Relaxed surfaces of Li2SRb2Se (P4mm)

Miller indices refer to the conventional cell with roughly a = 4.5 Å, c = 7.5 Å. A slab's termination, or an adsorbate's site, needn't be the most stable one. Unless it was free, the lattice is the bulk crystal's, which may come from another functional.

A (001) slab (4 Li, 4 Rb, 2 S and 2 Se atoms), relaxed in r2SCAN+rVV10 with the first 4 atoms held:
12
Lattice="4.4828 0 0 0 4.4828 0 0 0 28.2634" pbc="T T F"
S 0 0 11.805
Rb 2.241 2.241 12.981
Rb 0 0 15.283
Se 2.241 2.241 16.517
Rb 0 0 7.974
Se 2.241 2.241 9.177
Li 2.241 0 10.55
Li 0 2.241 10.55
Li 2.241 0 17.882
Li 0 2.241 17.882
S 0 0 19.142
Rb 2.241 2.241 20.307

A (110) slab (10 Li, 10 Rb, 5 S and 5 Se atoms), relaxed in r2SCAN+rVV10:
30
Lattice="6.3396 0 0 0 7.3326 0 0 0 31.749" pbc="T T F"
Li 1.789 0.022 8.505
Rb 6.192 2.386 9.441
Rb 3.282 4.693 9.436
Se 0.099 5.955 9.439
S 3.062 1.394 9.73
Li 4.729 0.001 11.101
Li 1.551 0.004 11.228
Rb 0.013 4.675 12.641
S 6.299 1.206 12.722
Se 3.179 5.897 12.677
Rb 3.136 2.418 12.801
Li 1.572 7.256 14.294
Li 4.745 7.255 14.276
S 3.149 1.154 15.875
Rb 6.314 2.358 15.875
Rb 3.168 4.677 15.875
Se 6.335 5.872 15.875
Li 1.572 7.256 17.455
Li 4.745 7.255 17.473
Rb 3.136 2.418 18.948
S 6.299 1.206 19.027
Rb 0.013 4.675 19.108
Se 3.179 5.897 19.072
Li 1.551 0.004 20.521
Li 4.729 0.001 20.648
S 3.062 1.394 22.019
Rb 6.192 2.386 22.308
Rb 3.282 4.693 22.313
Se 0.099 5.955 22.31
Li 1.789 0.022 23.244

A (111) slab (10 Li, 10 Rb, 5 S and 5 Se atoms), relaxed in r2SCAN+rVV10 with the first 10 atoms held:
30
Lattice="6.3396 0 0 3.1698 7.9884 0 0 0 29.4077" pbc="T T F"
Rb 3.17 3.06 12.239
Se 6.34 4.193 12.729
S 3.17 6.599 13.769
Rb 6.34 7.678 14.236
Li 4.755 4.817 14.725
Li 7.925 4.817 14.725
Rb 6.34 1.802 15.149
Se 3.17 2.935 15.639
S 6.34 5.341 16.679
Rb 3.17 6.42 17.145
Rb 3.17 2.223 8.115
S 6.34 1.241 8.401
Rb 6.34 4.389 9.189
Li 4.508 7.487 9.214
Li 8.171 7.487 9.214
Se 3.17 5.412 9.797
S 6.34 7.795 10.81
Rb 6.34 1.056 11.574
Li 4.751 6.04 11.8
Li 7.928 6.04 11.8
Li 1.577 3.59 17.633
Li 4.763 3.59 17.633
Rb 3.17 0.428 17.908
Se 6.34 1.717 18.631
S 3.17 4.131 19.532
Rb 6.34 5.164 20.147
Li 1.877 2.215 20.26
Li 4.462 2.215 20.26
Se 3.17 0.365 21.242
Rb 3.17 7.257 21.412

A (113) slab (12 Li, 12 Rb, 6 S and 6 Se atoms), relaxed in r2SCAN+rVV10 with the first 14 atoms held:
36
Lattice="6.3396 0 0 3.1698 12.0081 0 0 0 27.6263" pbc="T T F"
Rb 3.17 9.86 11.821
Rb 3.17 5.944 11.934
Se 6.34 10.614 12.798
Li 1.585 0.694 12.912
Li 4.755 0.694 12.912
S 3.17 2.716 12.939
Rb 6.34 7.35 13.757
Rb 6.34 3.434 13.87
Se 3.17 8.103 14.734
Li 4.755 10.192 14.847
Li 7.925 10.192 14.847
S 6.34 0.206 14.874
Rb 3.17 4.839 15.692
Rb 3.17 0.924 15.805
Rb 6.34 2.813 7.954
Se 3.17 3.569 8.877
Li 1.835 5.672 9.203
Li 4.505 5.672 9.203
S 3.17 7.622 9.286
Rb 6.34 8.457 9.783
Rb 3.17 0.366 9.863
S 6.34 5.223 10.807
Se 6.34 1.141 10.87
Li 1.599 3.172 10.954
Li 4.741 3.172 10.954
Se 6.34 5.604 16.842
Li 4.751 7.737 16.764
Li 7.928 7.737 16.764
S 6.34 9.683 16.769
Rb 3.17 10.465 17.759
Rb 6.34 2.33 17.9
Li 1.88 5.295 18.544
Li 4.46 5.295 18.544
Se 3.17 3.166 18.555
S 3.17 7.313 18.688
Rb 6.34 8.121 19.633

A (001) slab (6 Li, 6 Rb, 3 S and 3 Se atoms), relaxed in r2SCAN+rVV10 with the first 6 atoms held:
18
Lattice="4.4828 0 0 0 4.4828 0 0 0 35.5959" pbc="T T F"
Rb 0 0 15.283
Se 2.241 2.241 16.517
Li 2.241 0 17.882
Li 0 2.241 17.882
S 0 0 19.138
Rb 2.241 2.241 20.313
Rb 0 0 7.974
Se 2.241 2.241 9.177
Li 2.241 0 10.55
Li 0 2.241 10.55
S 0 0 11.805
Rb 2.241 2.241 12.981
Rb 0 0 22.615
Se 2.241 2.241 23.849
Li 2.241 0 25.215
Li 0 2.241 25.215
S 0 0 26.474
Rb 2.241 2.241 27.64
